Relaxed structures: P63/mmc InGaO3(11-20) on Fm-3m GeTe(100)

1 cell of InGaO3(11-20) on 4 of GeTe(100), with [1-100] along [001]; the film is strained by +3.3% and −1.1% in the plane and −0.8% along its normal. The learned potential PET-MAD placed the film on the substrate, for up to three pairs of terminations. DFT then relaxed up to 6 Å on each side of the interface, with the rest of the substrate held and the rest of the film rigid, and the same atoms of each slab alone.

The interface (22 Ga, 32 Ge, 22 In, 66 O and 32 Te atoms), relaxed in r2SCAN+rVV10:
174
Lattice="4.2036 4.2036 0 -8.4071 8.4071 0 0 0 53.76" pbc="T T F"
Te 0.001 4.084 6.948
Te -4.203 8.287 6.948
Te 0.001 8.287 6.948
Te -4.203 12.491 6.948
Ge -2.101 2.268 7.12
Ge 2.103 2.268 7.12
Ge -6.304 6.472 7.12
Ge -2.101 6.472 7.12
Ge -0.004 0.091 9.782
Ge -4.208 4.295 9.782
Ge -0.004 4.295 9.782
Ge -4.208 8.499 9.782
Te -2.101 6.205 9.901
Te 2.103 6.205 9.901
Te -6.305 10.408 9.901
Te -2.101 10.408 9.901
Te 0 0 12.924
Ge -2.102 2.102 12.924
Ge 2.102 2.102 12.924
Te -4.204 4.204 12.924
Te 0 4.204 12.924
Ge -6.305 6.305 12.924
Ge -2.102 6.305 12.924
Te -4.204 8.407 12.924
Ge 0 0 15.897
Te -2.102 2.102 15.897
Te 2.102 2.102 15.897
Ge -4.204 4.204 15.897
Ge 0 4.204 15.897
Te -6.305 6.305 15.897
Te -2.102 6.305 15.897
Ge -4.204 8.407 15.897
Te 0 0 18.869
Ge -2.102 2.102 18.869
Ge 2.102 2.102 18.869
Te -4.204 4.204 18.869
Te 0 4.204 18.869
Ge -6.305 6.305 18.869
Ge -2.102 6.305 18.869
Te -4.204 8.407 18.869
Ge 0 0 21.841
Te -2.102 2.102 21.841
Te 2.102 2.102 21.841
Ge -4.204 4.204 21.841
Ge 0 4.204 21.841
Te -6.305 6.305 21.841
Te -2.102 6.305 21.841
Ge -4.204 8.407 21.841
Ge 1.821 2.104 24.655
Ge -2.311 6.258 24.673
Ge 1.931 6.399 24.723
Te -4.183 4.194 24.76
Te 0.017 4.197 24.798
Te -4.167 8.395 24.843
Ge -2.309 10.575 24.764
Te -4.199 12.595 24.762
Ge -4.218 8.432 27.65
Te -6.121 10.488 27.607
Te -1.924 6.248 27.691
Te -6.075 6.346 27.814
Te 2.171 6.13 27.888
Ge 0.107 4.338 28.208
Ge -8.319 8.319 28.636
Ge -4.021 4.224 28.717
O -0.003 1.339 30.33
Ga -1.375 2.781 30.33
O 0.096 4.051 30.254
O -2.719 4.22 30.287
O -1.149 8.584 30.263
Ga -2.691 9.87 30.332
O -4.151 11.217 30.256
In 2.031 2.197 30.351
In -2.277 6.634 30.385
O -3.786 8.355 30.509
Ga 0.71 4.914 31.891
O -0.677 6.28 31.852
O -6.182 9.127 31.899
O 2.137 3.581 31.957
In -4.06 4.143 31.97
O 2.058 6.329 31.959
O -6.261 6.438 31.969
Ga -4.81 7.757 31.976
In -8.294 8.36 31.953
O -3.537 6.274 32.062
O 0.049 1.443 33.565
Ga -1.341 2.786 33.599
O -2.683 4.174 33.628
O 0.017 4.206 33.564
In -2.025 6.285 33.605
O -1.373 8.417 33.555
O -4.118 8.472 33.623
Ga -2.718 9.819 33.591
In -6.238 10.517 33.596
O -4.131 11.178 33.598
O 2.135 3.528 35.229
In -4.147 4.208 35.228
Ga 0.743 4.895 35.228
O -6.219 6.339 35.229
O -3.481 6.317 35.228
O -0.61 6.301 35.229
O 2.126 6.278 35.228
Ga -4.836 7.722 35.229
In -8.351 8.41 35.23
O -6.228 9.09 35.23
O 0.033 1.426 36.876
Ga -1.359 2.793 36.875
O -2.711 4.199 36.876
O 0.024 4.176 36.875
In -2.045 6.31 36.875
O -4.117 8.441 36.876
O -1.379 8.419 36.875
Ga -2.734 9.823 36.876
In -6.249 10.512 36.877
O -4.126 11.192 36.878
O 2.135 3.528 38.523
In -4.147 4.208 38.523
Ga 0.743 4.895 38.522
O -6.219 6.339 38.523
O -3.481 6.317 38.522
O -0.61 6.301 38.523
O 2.126 6.278 38.522
Ga -4.836 7.722 38.523
In -8.351 8.41 38.524
O -6.228 9.09 38.525
O 0.033 1.426 40.17
Ga -1.359 2.793 40.169
O -2.711 4.199 40.171
O 0.024 4.176 40.169
In -2.045 6.31 40.17
O -4.117 8.441 40.17
O -1.379 8.419 40.169
Ga -2.734 9.823 40.17
In -6.249 10.512 40.171
O -4.126 11.192 40.172
O 2.135 3.528 41.817
In -4.147 4.208 41.817
Ga 0.743 4.895 41.816
O -6.219 6.339 41.817
O -3.481 6.317 41.816
O -0.61 6.301 41.818
O 2.126 6.278 41.816
Ga -4.836 7.722 41.817
In -8.351 8.41 41.818
O -6.228 9.09 41.819
O 0.018 1.436 43.431
In 2.104 2.133 43.438
Ga -1.337 2.829 43.422
In -2.075 6.363 43.433
O -1.378 8.448 43.431
Ga -2.771 9.802 43.423
O -2.689 4.219 43.494
O 0.107 4.16 43.479
O -4.1 8.356 43.48
O -4.159 11.155 43.494
O -0.488 6.399 44.918
O -6.342 8.953 44.92
O -1.915 2.056 45.1
Ga 0.853 4.97 45.091
Ga -4.911 7.612 45.093
O -2.001 10.383 45.102
In 0.003 0.052 45.222
O 2.174 3.518 45.181
In -4.197 4.258 45.221
O -3.46 6.292 45.182
Ga -1.073 3.026 46.521
Ga -2.968 9.538 46.522
In -1.782 6.069 46.592
In -6.011 10.247 46.594
O -0.046 4.578 46.688
O -4.519 8.51 46.691
O 0.255 1.689 46.76
O -2.62 4.124 46.811
O -1.633 8.21 46.758
O -4.068 11.086 46.81

The strained slab of P63/mmc InGaO3(11-20) alone (22 Ga, 22 In and 66 O atoms), relaxed in r2SCAN+rVV10:
110
Lattice="4.2036 4.2036 0 -8.4071 8.4071 0 0 0 30.24" pbc="T T F"
O -0.015 1.537 6.85
O -2.451 4.402 6.879
O -1.466 8.492 6.85
O -4.333 10.927 6.879
O 0.43 4.108 6.957
O -4.039 8.046 6.958
In 1.934 2.37 7.054
Ga -1.113 3.08 7.123
In -2.3 6.543 7.055
Ga -3.01 9.589 7.123
In -4.082 4.146 8.425
In -8.28 8.355 8.424
O -2.096 2.244 8.539
Ga 0.829 5.005 8.548
O -0.627 6.318 8.46
Ga -4.934 7.646 8.549
O -6.248 9.104 8.46
O -2.175 10.573 8.54
O 2.26 3.667 8.72
O -3.597 6.216 8.72
O 0.07 1.463 10.146
O -1.396 8.406 10.145
Ga -1.313 2.814 10.218
O -2.698 4.171 10.212
O 0.02 4.258 10.161
In -2.01 6.26 10.209
O -4.187 8.453 10.162
Ga -2.745 9.789 10.218
In -6.191 10.488 10.207
O -4.102 11.176 10.213
O -2.068 2.075 11.823
O 2.144 3.528 11.824
In -4.138 4.209 11.824
Ga 0.752 4.895 11.823
O -6.21 6.34 11.824
O -3.472 6.318 11.823
O -0.601 6.301 11.825
Ga -4.826 7.722 11.824
In -8.342 8.411 11.825
O -6.218 9.091 11.826
O 0.043 1.427 13.471
Ga -1.35 2.793 13.47
O -2.702 4.199 13.472
O 0.034 4.176 13.47
In -2.036 6.311 13.471
O -4.108 8.441 13.471
O -1.37 8.42 13.47
Ga -2.725 9.824 13.471
In -6.24 10.512 13.472
O -4.117 11.193 13.473
O -2.068 2.075 15.118
O 2.144 3.528 15.118
In -4.138 4.209 15.118
Ga 0.752 4.895 15.118
O -6.21 6.34 15.118
O -3.472 6.318 15.117
O -0.601 6.301 15.119
Ga -4.826 7.722 15.118
In -8.342 8.411 15.119
O -6.218 9.091 15.12
O 0.043 1.427 16.766
Ga -1.35 2.793 16.765
O -2.702 4.199 16.766
O 0.034 4.176 16.765
In -2.036 6.311 16.765
O -4.108 8.441 16.766
O -1.37 8.42 16.765
Ga -2.725 9.824 16.766
In -6.24 10.512 16.766
O -4.117 11.193 16.767
O -2.068 2.075 18.412
O 2.144 3.528 18.413
In -4.138 4.209 18.412
Ga 0.752 4.895 18.412
O -6.21 6.34 18.413
O -3.472 6.318 18.412
O -0.601 6.301 18.413
Ga -4.826 7.722 18.413
In -8.342 8.411 18.413
O -6.218 9.091 18.414
O 0.027 1.437 20.026
In 2.113 2.134 20.033
Ga -1.328 2.83 20.017
In -2.065 6.364 20.029
O -1.369 8.449 20.026
Ga -2.761 9.803 20.018
O -2.679 4.22 20.089
O 0.116 4.16 20.074
O -4.091 8.357 20.075
O -4.15 11.155 20.089
O -0.479 6.4 21.513
O -6.333 8.953 21.515
O -1.906 2.057 21.696
Ga 0.862 4.97 21.686
Ga -4.902 7.612 21.689
O -1.992 10.384 21.697
In 0.012 0.053 21.817
O 2.183 3.519 21.776
In -4.188 4.259 21.817
O -3.451 6.293 21.777
Ga -1.063 3.026 23.117
Ga -2.959 9.539 23.117
In -1.773 6.069 23.187
In -6.001 10.248 23.19
O -0.037 4.578 23.283
O -4.509 8.511 23.286
O 0.264 1.689 23.355
O -2.611 4.124 23.406
O -1.624 8.211 23.353
O -4.059 11.086 23.406
